Relaxed point defects in Ga2Ge2O7 (P21/c)

Each is one defect in a periodic cell, named by the atoms that it adds and removes. Nearby atoms may have rearranged, and its site needn't be the most stable one. Unless it was free, the lattice is the bulk crystal's, which may come from another functional.

One interstitial Ge atom (Ga16Ge17O56, charge +4), loosely relaxed in r2SCAN:
89
Lattice="-8.6966 0 -5.4502 2.5443 0 -10.8723 1.2722 -9.6891 -5.4362" pbc="T T T"
O -4.811 -7.425 -19.944
O -1.966 -9.672 -19.703
O -4.688 -9.494 -18.584
Ga -3.945 -7.776 -18.188
O -5.338 -6.784 -17.292
O -2.388 -4.88 -16.978
O -3.319 -7.675 -16.31
O -4.063 -2.069 -16.296
O -5.832 -9.45 -16.049
O -4.633 -4.759 -15.477
Ge -2.217 -8.732 -15.366
Ga 0.369 -6.678 -15.389
Ga -4.68 -6.582 -15.443
O -1.902 -2.77 -15.32
Ge 3 -8.927 -14.969
Ge -5.749 -3.678 -14.726
O -1.034 -7.673 -14.586
Ge -0.781 -3.873 -14.514
O -6.299 -7.277 -14.41
Ga -3.281 -1.8 -14.43
O -3.969 -6.867 -13.591
O -4.739 -2.733 -13.571
O 1.025 -6.907 -13.531
O 0.278 -2.791 -13.548
O -1.674 -4.923 -13.436
O -5.489 -9.658 -12.897
Ga -0.346 -7.984 -12.758
O -2.473 -2.199 -12.671
Ga -5.254 -7.894 -12.598
Ge -2.821 -5.906 -12.609
Ge 2.099 -5.834 -12.625
O -0.229 -0.068 -12.483
O -1.815 -7.146 -11.834
O -6.719 -6.829 -11.846
Ga -3.982 -2.961 -11.782
Ge -6.544 -0.89 -11.834
Ga 0.997 -2.938 -11.731
Ge -1.471 -1.043 -11.735
O -3.896 -4.91 -11.527
O 1.424 -4.702 -11.525
O -2.769 -0.021 -11.175
O 0.503 -7.589 -10.954
O -5.355 -1.898 -10.937
O -7.179 -9.486 -10.796
O -4.41 -7.529 -10.845
O -0.526 -2.224 -10.749
O -1.216 -4.946 -10.302
Ga -0.983 -6.75 -10.108
O -6.3 -4.999 -10.016
O -3.231 -2.729 -9.974
O 1.873 -2.449 -9.998
Ge -3.488 -8.781 -9.91
Ge 1.52 -8.595 -9.874
Ga -4.629 -5.888 -9.931
Ge -2.096 -3.894 -9.253
O 0.252 -0.047 -9.174
O -2.284 -7.762 -9.109
O 0.406 -9.603 -9.003
Ge -7.167 -3.739 -9.021
Ga 0.306 -1.883 -8.966
Ga -4.593 -1.778 -8.994
O -4.331 -0.001 -8.757
O -3.4 -5.052 -8.633
O 1.634 -4.472 -8.403
O -0.251 -6.841 -8.258
O -5.039 -6.873 -8.152
O -1.021 -3.072 -8.096
O -5.962 -2.88 -8.107
Ge 1.126 -5.93 -7.676
Ga -1.468 -7.978 -7.335
O -3.754 -2.284 -7.264
O -1.631 -0.108 -7.268
Ge -3.979 -5.893 -7.105
O 0.974 -1.982 -7.135
O -2.757 -6.945 -6.384
Ge -2.754 -1.085 -6.388
Ge -7.677 -0.988 -6.37
O 0.244 -5.003 -6.202
Ga -5.169 -3.064 -6.221
Ga -0.292 -3.141 -6.241
O -4.041 -0.223 -5.576
O -1.707 -2.15 -5.378
O -0.497 -7.428 -5.229
Ge 0.913 -6.198 -4.92
O -2.31 -4.853 -4.671
O 0.542 -2.644 -4.514
Ga -0.937 -1.736 -3.58
O 0.313 -5.033 -3.228
O -0.065 -2.085 -1.816

One interstitial Ge atom (Ga16Ge17O56, charge +2), loosely relaxed in r2SCAN:
89
Lattice="-8.6966 0 -5.4502 2.5443 0 -10.8723 1.2722 -9.6891 -5.4362" pbc="T T T"
O -4.529 -9.684 -21.436
O -4.872 -7.412 -19.957
O -5.167 -4.77 -18.709
O -4.421 -9.639 -18.4
Ga -4.059 -7.857 -18.202
O -5.505 -7.012 -17.235
O -2.411 -4.843 -17.032
O -1.514 -9.651 -16.847
O -3.263 -7.545 -16.372
O -5.944 -9.648 -16.013
Ge -2.223 -8.69 -15.555
Ga -4.701 -6.666 -15.453
O -4.712 -4.849 -15.423
Ge 2.918 -8.705 -15.316
O -0.757 -8.054 -14.664
Ge -0.801 -3.81 -14.6
O -6.164 -7.415 -14.487
Ge -5.783 -3.849 -14.524
Ga -3.349 -1.8 -14.512
O -3.001 -9.685 -14.36
O -3.142 -0.005 -14.288
O -1.594 -5.183 -13.853
O 1.14 -6.62 -13.794
O -3.839 -6.989 -13.669
O 0.259 -2.818 -13.561
O -4.783 -2.693 -13.597
O -5.503 -9.672 -12.938
Ga -0.25 -7.521 -12.791
Ge -2.825 -5.819 -12.765
O -2.476 -2.293 -12.752
Ga -5.249 -7.886 -12.73
O -0.344 -9.503 -12.568
Ge 2.25 -5.762 -12.631
O -1.75 -6.928 -11.866
O -3.908 -4.822 -11.874
Ge -1.492 -1.089 -11.894
O -6.66 -6.955 -11.831
Ga -3.987 -3.003 -11.795
Ge -6.507 -0.966 -11.811
Ga 0.993 -3.027 -11.733
O 1.217 -4.829 -11.602
O -2.8 -9.675 -11.172
O 0.513 -7.501 -10.968
O -4.542 -7.585 -10.87
O -5.354 -1.995 -10.909
O -0.407 -2.093 -10.832
O -6.124 -4.774 -10.205
O -1.123 -4.816 -10.231
Ga -0.939 -6.614 -10.055
Ga -5.912 -6.577 -10.013
O -3.149 -2.682 -10.026
Ge -3.51 -8.68 -9.921
Ge 1.522 -8.586 -9.924
O 1.853 -2.709 -9.95
O -2.263 -7.684 -9.165
Ge -2.143 -3.885 -9.184
Ge -7.029 -3.789 -9.102
Ga -4.563 -1.787 -9.077
O 0.388 -9.535 -9.011
Ga 0.451 -2.084 -8.911
Ge -1.416 -0.209 -8.946
O 0.513 -0.054 -8.944
O -3.371 -4.922 -8.525
O -5.154 -6.934 -8.157
O -0.188 -6.849 -8.218
O -5.933 -2.722 -8.18
O 1.658 -4.574 -8.075
O -1.011 -3.049 -8.054
Ga -1.505 -8.004 -7.395
O -3.678 -2.157 -7.286
Ge -4.052 -5.863 -7.227
Ge 0.921 -5.89 -7.212
O 0.965 -2.059 -7.059
O -2.757 -6.828 -6.453
Ga -5.162 -3.042 -6.354
Ge -7.655 -0.983 -6.396
Ge -2.786 -0.958 -6.325
Ga -0.425 -3.187 -6.124
O -0.148 -5.078 -6.034
O -0.675 -7.778 -5.548
O -6.587 -2.086 -5.495
O -1.667 -1.913 -5.356
Ga -1.582 -6.202 -4.985
O -2.241 -4.51 -4.89
O -4.439 -2.681 -4.529
O 0.398 -2.797 -4.399
Ga -0.942 -1.678 -3.507
O -2.904 -0.128 -1.925
O -0.199 -1.965 -1.733

One interstitial Ge atom (Ga16Ge17O56, charge +3, atomic moments summing to 0.8 μB), loosely relaxed in r2SCAN:
89
Lattice="-8.6966 0 -5.4502 2.5443 0 -10.8723 1.2722 -9.6891 -5.4362" pbc="T T T"
O -4.832 -7.424 -19.937
O -1.963 -9.675 -19.699
O -4.692 -9.498 -18.593
Ga -3.95 -7.778 -18.193
O -5.341 -6.787 -17.283
O -2.397 -4.878 -16.984
O -3.317 -7.679 -16.313
O -4.061 -2.065 -16.29
O -5.83 -9.45 -16.051
O -4.625 -4.76 -15.471
Ge -2.214 -8.734 -15.37
Ga 0.377 -6.69 -15.394
Ga -4.678 -6.586 -15.442
O -1.901 -2.773 -15.32
Ge 2.991 -8.93 -14.976
Ge -5.745 -3.671 -14.734
O -1.03 -7.678 -14.586
Ge -0.775 -3.88 -14.523
O -6.292 -7.275 -14.417
Ga -3.28 -1.803 -14.429
O -3.96 -6.871 -13.597
O 0.288 -2.806 -13.551
O -4.742 -2.727 -13.571
O 1.023 -6.906 -13.529
O -1.661 -4.935 -13.443
O -5.489 -9.653 -12.905
Ga -0.346 -7.982 -12.758
O -2.472 -2.209 -12.675
Ga -5.26 -7.886 -12.602
Ge -2.819 -5.905 -12.61
Ge 2.094 -5.831 -12.613
O -0.232 -0.087 -12.502
O -6.712 -6.809 -11.855
O -1.815 -7.151 -11.834
Ga -3.986 -2.965 -11.78
Ge -6.538 -0.892 -11.835
Ga 1 -2.942 -11.731
Ge -1.469 -1.055 -11.738
O -3.9 -4.91 -11.538
O 1.417 -4.707 -11.5
O -2.764 -0.028 -11.176
O 0.5 -7.589 -10.954
O -5.348 -1.895 -10.933
O -7.172 -9.477 -10.801
O -4.414 -7.53 -10.846
O -0.525 -2.238 -10.754
O -1.227 -4.954 -10.309
Ga -0.987 -6.756 -10.102
O -6.305 -4.977 -9.997
O -3.223 -2.728 -9.978
O 1.879 -2.436 -10.004
Ge -3.492 -8.779 -9.908
Ge 1.523 -8.592 -9.874
Ga -4.641 -5.881 -9.929
Ge -2.095 -3.896 -9.249
O 0.24 -0.057 -9.192
O -2.28 -7.773 -9.102
O 0.41 -9.601 -9.001
Ge -7.173 -3.725 -8.981
Ga 0.305 -1.889 -8.966
Ga -4.585 -1.779 -8.994
O -4.313 -0.003 -8.751
O -3.397 -5.052 -8.627
O 1.631 -4.46 -8.417
O -0.245 -6.849 -8.264
O -5.041 -6.875 -8.153
O -1.018 -3.066 -8.099
O -5.959 -2.836 -8.086
Ge 1.114 -5.911 -7.676
Ga -1.453 -7.986 -7.315
O -3.735 -2.288 -7.261
O -1.621 -0.105 -7.255
Ge -3.979 -5.895 -7.103
O 0.973 -1.98 -7.135
O -2.766 -6.961 -6.382
Ge -2.752 -1.08 -6.383
Ge -7.671 -0.983 -6.372
O 0.224 -4.997 -6.221
Ga -5.166 -3.06 -6.228
Ga -0.294 -3.134 -6.237
O -4.048 -0.221 -5.581
O -1.712 -2.145 -5.366
O -0.506 -7.457 -5.256
Ge 0.905 -6.187 -4.919
O -2.315 -4.864 -4.687
O 0.543 -2.639 -4.509
Ga -0.931 -1.735 -3.579
O 0.289 -5.017 -3.207
O -0.066 -2.081 -1.812

O in place of one Ga atom (Ga15Ge16O57, charge +1), loosely relaxed in r2SCAN:
88
Lattice="-8.6966 0 -5.4502 2.5443 0 -10.8723 1.2722 -9.6891 -5.4362" pbc="T T T"
O -4.826 -7.336 -19.992
O -3.824 -9.233 -18.476
O -3.954 -8.06 -18.394
O -0.447 -7.099 -17.256
O -5.473 -6.85 -17.214
O -5.938 -9.495 -16.465
O -3.143 -7.531 -16.276
Ga -4.579 -6.577 -15.557
Ga 0.36 -6.67 -15.475
O -4.666 -4.737 -15.466
Ge -2.211 -8.708 -15.363
Ge 2.865 -8.642 -15.308
O -2.013 -2.979 -15.343
O -0.909 -7.789 -14.583
O -6.031 -7.473 -14.575
Ge -5.799 -3.784 -14.568
Ge -0.764 -3.929 -14.522
Ga -3.302 -1.868 -14.475
O 1.901 -9.654 -14.277
O -3.112 -9.673 -14.219
O -3.221 -0.031 -14.168
O -3.813 -6.903 -13.671
O 1.081 -6.817 -13.618
O 0.277 -2.816 -13.584
O -4.785 -2.694 -13.547
O -1.475 -5.076 -13.43
O -5.58 -9.688 -13.012
Ga -5.21 -7.902 -12.843
Ga -0.281 -7.902 -12.756
O -2.474 -2.26 -12.694
Ge -2.774 -5.904 -12.61
Ge 2.141 -5.781 -12.613
O -6.585 -6.872 -11.887
O -1.779 -7.147 -11.797
O -3.902 -4.875 -11.774
Ga -3.988 -3.043 -11.761
Ge -1.491 -1.033 -11.838
Ga 0.998 -2.989 -11.694
O 1.219 -4.781 -11.517
Ge -6.987 -1.52 -11.14
O -4.515 -7.76 -10.995
O 0.542 -7.531 -10.961
O -2.786 -0.201 -11.025
O -5.332 -1.973 -10.829
O -0.414 -2.034 -10.801
O -7.066 -9.55 -10.603
O -1.263 -4.92 -10.321
Ga -0.896 -6.692 -10.061
Ga -5.828 -6.613 -10.113
Ge 1.613 -8.588 -10.004
O -5.999 -4.785 -10.034
O -3.297 -2.846 -9.925
O 1.852 -2.582 -9.927
Ge -3.552 -8.631 -9.78
O 0.498 -9.629 -9.162
Ge -2.127 -3.941 -9.194
O -2.212 -7.69 -9.116
Ge -7.025 -3.846 -9.02
Ga 0.4 -1.781 -8.969
Ga -4.536 -1.788 -8.927
O -4.699 -7.005 -8.598
O 1.656 -4.701 -8.314
O -1.05 -2.852 -8.269
O -0.162 -6.853 -8.165
O -5.996 -2.736 -8.082
O -2.747 -4.881 -7.863
Ga -1.518 -7.916 -7.311
Ge -4.03 -5.966 -7.3
Ge 0.924 -5.817 -7.203
O -3.773 -2.18 -7.151
O 0.936 -2.21 -7.09
O -1.676 -0.039 -7.141
O -5.26 -4.969 -6.579
Ga -0.616 -3.239 -6.469
Ge -7.664 -0.947 -6.372
Ga -5.218 -3.151 -6.291
Ge -2.795 -0.997 -6.236
O 0.004 -4.877 -6.044
O -0.742 -7.65 -5.465
O -1.684 -2.158 -5.352
O -6.571 -2.019 -5.45
O -3.973 -0.283 -5.169
O -2.429 -4.867 -4.821
O 0.755 -2.479 -4.439
Ga -0.921 -1.737 -3.529
O 0.288 -4.575 -2.842
O -2.925 -0.053 -1.874
O -0.211 -1.932 -1.719

O in place of one Ga atom (Ga15Ge16O57, charge -1), loosely relaxed in r2SCAN:
88
Lattice="-8.6966 0 -5.4502 2.5443 0 -10.8723 1.2722 -9.6891 -5.4362" pbc="T T T"
O -4.828 -7.325 -19.996
O -3.791 -8.428 -17.753
O -0.506 -7.135 -17.271
O -2.659 -5.037 -17.341
O -5.5 -6.727 -17.171
O -3.366 -7.861 -16.278
Ga -4.709 -6.54 -15.553
Ga 0.322 -6.686 -15.503
Ge -2.185 -8.828 -15.272
Ge 2.901 -8.553 -15.298
O -4.573 -4.709 -15.349
O -2.025 -2.947 -15.342
O -1.088 -7.639 -14.58
O -6.065 -7.515 -14.567
Ge -0.764 -3.904 -14.545
Ge -5.755 -3.729 -14.532
Ga -3.283 -1.794 -14.461
O 1.886 -9.627 -14.361
O -3.072 -0.016 -14.133
O -3.813 -6.953 -13.752
O 1.034 -6.872 -13.625
O 0.265 -2.762 -13.636
O -4.783 -2.612 -13.508
O -1.492 -4.999 -13.404
Ga -5.241 -7.924 -12.827
Ga -0.33 -7.875 -12.738
Ge -2.813 -5.892 -12.697
Ge 2.118 -5.794 -12.657
O -2.478 -2.25 -12.65
O -5.019 -0.088 -12.42
O -6.584 -6.846 -11.924
O -3.972 -4.867 -11.909
O -1.82 -7.076 -11.809
Ga 1.019 -3.015 -11.755
Ge -1.435 -1.049 -11.848
Ga -3.947 -3.056 -11.694
Ge -6.454 -1.045 -11.716
O 1.106 -4.803 -11.618
O 2.451 -9.514 -11.127
O -4.559 -7.773 -11.021
O 0.453 -7.56 -10.928
O -5.38 -2.095 -10.772
O -0.374 -2.086 -10.835
O -2.571 -0.296 -10.769
O -7.13 -9.541 -10.69
O -1.294 -4.862 -10.25
Ga -5.906 -6.652 -10.053
Ge 1.528 -8.603 -9.958
Ga -0.936 -6.63 -10.048
O -6.013 -4.802 -10.042
O 1.91 -2.592 -9.987
Ge -3.556 -8.596 -9.796
O -3.305 -2.908 -9.841
Ge -7.142 -3.834 -9.169
O -2.144 -7.745 -9.138
Ga 0.454 -1.75 -9.057
O 0.478 -9.605 -9.015
Ge -2.052 -3.876 -9.044
Ga -4.648 -1.898 -8.907
O -4.466 -0.079 -8.788
O -4.577 -6.913 -8.718
O 1.688 -4.752 -8.433
O -0.184 -6.784 -8.151
O -0.926 -2.778 -8.187
O -6.096 -2.832 -8.081
O -2.676 -4.857 -7.752
O -6.846 -0.027 -7.589
Ge -4.01 -5.955 -7.36
Ga -1.515 -7.902 -7.308
O -1.826 -0.005 -7.339
Ge 0.943 -5.762 -7.217
O -3.836 -2.238 -7.158
O 1.22 -2.099 -7.239
Ge -7.685 -0.96 -6.389
Ga -5.288 -3.203 -6.278
Ga -0.268 -2.979 -6.317
Ge -2.843 -0.993 -6.328
O 0.098 -4.751 -6.082
O -0.787 -7.629 -5.483
O -6.593 -2.02 -5.44
O -1.674 -2.036 -5.423
O -4.011 -0.195 -5.337
O -2.421 -4.877 -4.8
O 0.618 -2.53 -4.549
Ga -0.872 -1.74 -3.59
O 0.216 -4.601 -2.912
O -0.186 -1.984 -1.756
O -2.869 -0.044 -1.827

O in place of one Ga atom (Ga15Ge16O57, charge -3), loosely relaxed in r2SCAN:
88
Lattice="-8.6966 0 -5.4502 2.5443 0 -10.8723 1.2722 -9.6891 -5.4362" pbc="T T T"
O -4.944 -7.152 -20.065
O -5.433 -4.68 -18.699
O -4.187 -9.382 -18.429
O -0.497 -7.031 -17.237
O -5.747 -7.194 -17.105
O -3.148 -7.558 -16.363
O 1.678 -7.685 -16.299
O -4.097 -1.983 -16.262
O -4.922 -4.921 -15.805
Ga -4.62 -6.728 -15.651
Ga 0.323 -6.625 -15.473
Ge -2.172 -8.615 -15.39
O -2.014 -2.751 -15.313
Ge 2.877 -8.528 -15.213
Ge -5.786 -3.955 -14.663
O -5.983 -7.608 -14.569
O -1.096 -7.491 -14.51
Ge -0.822 -3.804 -14.537
O -3.18 -9.597 -14.348
Ga -3.48 -1.749 -14.337
O -2.913 -0.007 -14.126
O -3.917 -6.762 -13.631
O 1.097 -6.849 -13.644
O -4.508 -3.326 -13.602
O 0.265 -2.725 -13.61
O -5.254 -1.081 -13.643
O -1.643 -4.81 -13.379
O -0.446 -9.625 -12.807
Ga -5.251 -7.886 -12.788
Ga -0.322 -7.798 -12.751
Ge 2.212 -5.914 -12.565
Ge -2.827 -5.82 -12.596
O -2.602 -2.126 -12.557
Ge -6.344 -0.94 -12.04
O -6.558 -6.769 -11.92
O -1.767 -6.99 -11.783
Ga 1.043 -3.056 -11.766
Ge -1.435 -1.006 -11.815
O 1.067 -4.863 -11.722
Ga -3.986 -3.115 -11.658
O -3.767 -4.918 -11.446
O -2.629 -9.674 -10.924
O -4.595 -7.725 -10.936
O 0.419 -7.587 -10.911
O -0.339 -2.077 -10.858
O -5.266 -1.893 -10.945
O -7.216 -9.383 -10.818
O -2.283 -0.057 -10.629
Ge 1.628 -8.616 -10.085
O -1.136 -4.81 -10.096
O -6.1 -4.71 -10.135
Ga -5.921 -6.569 -10.016
Ga -0.923 -6.616 -9.993
O 1.927 -2.677 -9.999
Ge -3.512 -8.595 -9.83
O -3.277 -2.792 -9.828
O -2.242 -7.608 -9.093
Ge -7.107 -3.816 -9.055
O 0.562 -9.543 -9.022
Ge -2.078 -3.825 -9.018
Ga 0.487 -1.818 -9.036
Ga -4.635 -1.715 -9.001
O 0.665 0 -8.874
O -4.746 -6.798 -8.575
O 1.574 -4.799 -8.475
O -0.974 -2.713 -8.153
O -0.19 -6.868 -8.108
O -6.02 -2.708 -8.143
O -2.76 -4.788 -7.753
O -6.705 -0.021 -7.454
Ga -1.565 -7.901 -7.265
Ge -4.083 -5.872 -7.266
Ge 0.889 -5.78 -7.207
O 1.218 -2.185 -7.225
O -3.829 -2.076 -7.206
Ge -2.757 -0.912 -6.384
O -5.137 -4.834 -6.337
Ga -5.244 -3.007 -6.279
Ga -0.241 -2.964 -6.269
Ge -7.709 -0.908 -6.347
O -0.047 -4.784 -6.139
O 1.185 -0.207 -5.487
O -1.667 -1.969 -5.423
O -2.401 -4.804 -4.703
O 0.437 -2.732 -4.414
Ga -0.9 -1.656 -3.566
O -2.892 -0.045 -1.898
O -0.185 -1.942 -1.736

O in place of one Ga atom (Ga15Ge16O57, charge -2, atomic moments summing to 0.9 μB), loosely relaxed in r2SCAN:
88
Lattice="-8.6966 0 -5.4502 2.5443 0 -10.8723 1.2722 -9.6891 -5.4362" pbc="T T T"
O -4.862 -7.321 -20.029
O -3.725 -8.991 -17.811
O -0.462 -7.065 -17.26
O -5.529 -6.965 -17.135
O -2.998 -7.323 -16.188
Ga -4.567 -6.598 -15.6
Ga 0.374 -6.673 -15.471
O -4.65 -4.75 -15.496
Ge -2.19 -8.605 -15.359
O -1.972 -2.883 -15.387
Ge 2.885 -8.591 -15.269
O -5.956 -7.587 -14.581
Ge -5.78 -3.802 -14.6
O -0.927 -7.68 -14.513
Ge -0.773 -3.886 -14.547
Ga -3.298 -1.819 -14.488
O 1.811 -9.66 -14.383
O -3.199 -9.597 -14.329
O -3.179 -0.033 -14.196
O -3.851 -6.864 -13.606
O 1.112 -6.822 -13.599
O -4.733 -2.759 -13.569
O 0.281 -2.788 -13.614
O 3.018 -4.623 -13.526
O -1.606 -4.906 -13.425
O -5.645 -0.182 -13.212
Ga -5.218 -7.912 -12.801
O -0.475 -9.682 -12.694
Ga -0.256 -7.863 -12.722
O -2.503 -2.189 -12.659
Ge -2.804 -5.867 -12.595
Ge 2.21 -5.849 -12.566
O -6.598 -6.878 -11.907
Ge -6.508 -1.082 -11.896
O -1.733 -7.029 -11.777
Ga 1.017 -3.036 -11.753
Ge -1.462 -1.002 -11.833
O -3.867 -4.848 -11.669
Ga -3.945 -3.03 -11.722
O 1.154 -4.828 -11.588
O 2.37 -9.675 -11.134
O -4.554 -7.746 -10.983
O 0.488 -7.57 -10.893
O -0.394 -2.072 -10.854
O -5.308 -1.917 -10.916
O -7.247 -9.579 -10.78
O -2.572 -0.14 -10.821
O -1.217 -4.836 -10.175
O -6.053 -4.788 -10.113
Ge 1.598 -8.622 -9.976
Ga -5.922 -6.645 -10.026
Ga -0.91 -6.633 -10.014
O 1.865 -2.623 -9.976
O -3.295 -2.796 -9.872
Ge -3.581 -8.579 -9.75
O -2.205 -7.66 -9.098
Ge -2.12 -3.858 -9.063
Ge -7.093 -3.818 -9.137
O 0.561 -9.617 -8.989
Ga 0.39 -1.787 -9.048
Ga -4.619 -1.715 -8.973
O -4.661 -6.935 -8.644
O 1.716 -4.804 -8.392
O -0.151 -6.854 -8.162
O -1.024 -2.757 -8.176
O -6.037 -2.719 -8.18
O -2.811 -4.812 -7.796
O -6.744 -0.038 -7.526
Ga -1.526 -7.901 -7.291
Ge -4.078 -5.962 -7.308
O 1.144 -2.242 -7.255
Ge 0.93 -5.808 -7.209
O -3.847 -2.087 -7.193
O -5.251 -4.918 -6.539
Ge -7.684 -0.968 -6.409
Ga -5.249 -3.107 -6.347
Ga -0.336 -3.049 -6.303
Ge -2.815 -0.942 -6.285
O -0.034 -4.838 -6.136
O -0.795 -7.67 -5.476
O -6.603 -2.037 -5.459
O -1.706 -2.061 -5.395
O -3.928 -0.123 -5.251
O -2.399 -4.866 -4.767
O 0.543 -2.648 -4.539
Ga -0.874 -1.744 -3.588
O -2.934 -0.044 -1.92
O -0.167 -2.015 -1.77

O in place of one Ga atom (Ga15Ge16O57, charge +2, atomic moments summing to 0.9 μB), loosely relaxed in r2SCAN:
88
Lattice="-8.6966 0 -5.4502 2.5443 0 -10.8723 1.2722 -9.6891 -5.4362" pbc="T T T"
O -4.559 -9.646 -21.46
O -4.765 -7.476 -19.954
O -1.981 -9.673 -19.608
O -3.661 -9.366 -18.811
O -3.963 -8.214 -18.648
O -0.423 -7.094 -17.287
O -5.545 -6.88 -17.158
O -5.953 -9.518 -16.472
O -3.151 -7.459 -16.268
O -4.715 -4.694 -15.59
Ga 0.351 -6.676 -15.489
Ga -4.566 -6.53 -15.498
Ge -2.242 -8.688 -15.389
Ge 2.825 -8.713 -15.353
O -2.011 -3.016 -15.365
O -0.919 -7.795 -14.598
O -6.024 -7.48 -14.586
Ge -5.766 -3.768 -14.558
Ge -0.757 -3.939 -14.521
Ga -3.254 -1.869 -14.507
O 1.844 -9.654 -14.281
O -3.159 -9.641 -14.248
O -3.852 -6.834 -13.635
O 1.076 -6.832 -13.62
O 0.268 -2.829 -13.565
O -4.73 -2.67 -13.581
O -1.477 -5.087 -13.437
O -6.608 -4.776 -13.43
Ga -5.235 -7.901 -12.851
Ga -0.303 -7.911 -12.771
O -2.452 -2.208 -12.72
Ge -2.772 -5.878 -12.576
Ge 2.085 -5.773 -12.606
O -1.761 -7.126 -11.781
O -6.667 -6.982 -11.823
Ga -3.978 -3.004 -11.775
Ge -1.485 -0.992 -11.827
O -3.831 -4.834 -11.676
Ga 0.961 -2.992 -11.669
O 1.163 -4.801 -11.497
Ge -7.008 -1.546 -11.137
O -2.812 -0.16 -11.065
O -4.49 -7.751 -11.046
O 0.597 -7.523 -10.98
O -5.352 -1.988 -10.832
O -0.431 -2.009 -10.789
O -1.21 -4.866 -10.31
Ga -5.781 -6.59 -10.161
Ga -0.838 -6.637 -10.076
O -6.054 -4.798 -10.055
Ge 1.619 -8.619 -9.994
O -3.285 -2.78 -9.931
O 1.762 -2.67 -9.866
Ge -3.54 -8.509 -9.756
Ge -2.147 -3.915 -9.213
O 0.489 -9.623 -9.131
O -2.127 -7.666 -9.128
Ge -7.039 -3.845 -9.017
Ga -4.549 -1.764 -8.921
Ga 0.352 -1.784 -8.938
O -4.615 -7.013 -8.69
O -0.105 -6.79 -8.19
O -1.09 -2.84 -8.25
O -6.002 -2.746 -8.085
O -2.772 -4.85 -7.882
O -6.877 -0.001 -7.597
Ga -1.458 -7.884 -7.326
Ge -4.014 -5.98 -7.34
Ge 0.959 -5.798 -7.158
O 0.892 -2.223 -7.078
O -3.822 -2.136 -7.118
O -1.751 -0.026 -7.075
O -5.287 -5.008 -6.649
Ga -0.679 -3.235 -6.451
Ge -7.658 -0.971 -6.394
Ga -5.237 -3.188 -6.305
Ge -2.86 -0.983 -6.153
O -0.03 -4.868 -6.056
O -0.71 -7.619 -5.459
O -6.551 -2.011 -5.457
O -1.727 -2.153 -5.313
O -4.028 -0.295 -5.027
O -2.416 -4.872 -4.819
O 0.73 -2.485 -4.419
Ga -0.937 -1.738 -3.501
O 0.307 -4.618 -2.815
O -2.896 -0.019 -1.843
O -0.213 -1.975 -1.701

O in place of one Ge atom (Ga16Ge15O57, charge +2, atomic moments summing to 1.7 μB), loosely relaxed in r2SCAN:
88
Lattice="-8.6966 0 -5.4502 2.5443 0 -10.8723 1.2722 -9.6891 -5.4362" pbc="T T T"
O -4.71 -7.622 -20.059
O -1.951 -9.654 -19.834
O -5.083 -5.191 -18.765
O -4.118 -9.687 -18.231
Ga -3.976 -7.868 -18.228
O -5.474 -7.115 -17.25
O -0.512 -7.024 -17.235
O -2.524 -4.796 -17.105
O -3.204 -7.593 -16.403
O -4.171 -2.05 -16.252
O -0.979 -9.688 -16.066
O -4.832 -4.858 -15.629
Ga -4.618 -6.651 -15.488
Ga 0.312 -6.642 -15.465
Ge 2.811 -8.697 -15.419
Ge -2.156 -8.622 -15.366
O -1.993 -2.725 -15.321
O -6.013 -7.628 -14.576
Ge -5.815 -3.849 -14.62
O -1.135 -7.458 -14.499
Ge -0.92 -3.878 -14.5
O -3.218 -9.573 -14.371
Ga -3.406 -1.786 -14.401
O 1.923 -9.685 -14.319
O -3.897 -6.863 -13.626
O 1.107 -6.931 -13.639
O -4.752 -2.877 -13.558
O 0.1 -2.751 -13.54
O -1.914 -4.721 -13.365
O -0.415 -9.687 -12.857
Ga -5.212 -7.992 -12.827
Ga -0.33 -7.866 -12.747
Ge 2.146 -5.928 -12.602
O -2.669 -2.045 -12.585
Ge -2.894 -5.877 -12.522
O -6.524 -6.842 -11.87
Ge -6.431 -1.009 -11.852
O -1.777 -7.042 -11.772
Ge -1.47 -1.005 -11.807
O 1.13 -4.865 -11.71
Ga -4.005 -3.077 -11.699
Ga 0.977 -3.059 -11.75
O -3.967 -4.925 -11.497
O -4.424 -7.781 -10.981
O 0.473 -7.608 -10.913
O -0.389 -2.071 -10.857
O -5.36 -2.029 -10.839
O -6.422 -4.566 -10.441
O -1.147 -4.838 -10.227
Ga -5.807 -6.815 -10.089
Ga -0.943 -6.646 -10.006
O 1.862 -2.661 -10.023
Ge -3.345 -8.767 -9.909
Ge 1.524 -8.687 -9.948
O -3.253 -2.765 -9.882
O -7.08 -3.882 -9.55
O -2.392 -7.522 -9.071
Ge -2.062 -3.842 -9.144
Ga 0.436 -1.792 -9.06
Ga -4.563 -1.7 -8.981
O 0.5 -9.526 -8.821
O 1.648 -4.794 -8.371
O -5.16 -6.752 -8.274
O -0.193 -6.896 -8.152
O -0.978 -2.772 -8.194
O -6.034 -2.436 -7.986
O -2.797 -4.85 -7.937
O -6.656 -0.135 -7.448
Ga -1.598 -7.9 -7.296
O 1.232 -2.171 -7.275
Ge 0.912 -5.863 -7.225
Ge -4.048 -5.803 -7.199
O -3.743 -2.079 -7.151
Ga -0.222 -3.087 -6.454
Ge -7.752 -1.087 -6.467
Ge -2.576 -1.025 -6.354
Ga -5.234 -2.981 -6.245
O -0.065 -4.882 -6.138
O 1.177 -9.556 -5.756
O -0.824 -7.617 -5.465
O -1.414 -2.053 -5.367
O 1.08 -0.279 -5.348
O -3.354 -0.129 -5.07
O -2.398 -4.823 -4.611
O 0.865 -2.935 -4.582
Ga -1.222 -1.569 -3.446
O -3.032 -0.038 -1.998
O -0.184 -2.163 -1.893
